Relaxed structures: Pm-3m PrCd(110) on Fm-3m NaCl(110)

1 cell of PrCd(110) on 1 of NaCl(110), with [001] along [1-10]; the film is strained by +2.0% and +2.0% in the plane and −1.9% along its normal. The learned potential PET-MAD placed the film on the substrate, for up to three pairs of terminations. DFT then relaxed up to 6 Å on each side of the interface, with the rest of the substrate held and the rest of the film rigid, and the same atoms of each slab alone.

The interface (5 Cd, 10 Cl, 10 Na and 5 Pr atoms), relaxed in r2SCAN+rVV10:
30
Lattice="3.9255 0 0 0 5.5514 0 0 0 44.8" pbc="T T F"
Cl 1.968 0 6.727
Na 1.958 2.779 6.927
Na 0.006 0.002 8.646
Cl 3.924 2.776 8.74
Cl 1.964 0 10.666
Na 1.959 2.776 10.714
Na 0 0 12.648
Cl 0 2.776 12.648
Cl 1.963 0 14.611
Na 1.963 2.776 14.611
Na 0 0 16.574
Cl 0 2.776 16.574
Cl 1.963 0 18.536
Na 1.963 2.776 18.536
Na 0.001 0.001 20.497
Cl 0.001 2.776 20.517
Cl 1.964 0.001 22.458
Na 1.965 2.776 22.48
Na 0.002 0 24.416
Cl 0.005 2.776 24.476
Pr 1.973 2.773 26.947
Cd 0.012 5.55 27.437
Cd 0.013 2.769 29.646
Pr 1.976 5.545 29.975
Pr 1.975 2.771 32.517
Cd 0.013 5.546 32.517
Pr 1.972 5.543 35.185
Cd 0.017 2.773 35.388
Cd 0.016 5.545 37.846
Pr 1.975 2.766 38.014

The strained slab of Pm-3m PrCd(110) alone (5 Cd and 5 Pr atoms), relaxed in r2SCAN+rVV10:
10
Lattice="3.9255 0 0 0 5.5514 0 0 0 24" pbc="T T F"
Pr 1.981 2.772 6.734
Cd 0.018 5.548 6.663
Cd 0.018 2.772 9.313
Pr 1.981 5.548 9.289
Pr 1.981 2.772 11.997
Cd 0.018 5.548 11.997
Pr 1.978 5.545 14.665
Cd 0.023 2.775 14.867
Cd 0.022 5.546 17.326
Pr 1.98 2.767 17.494
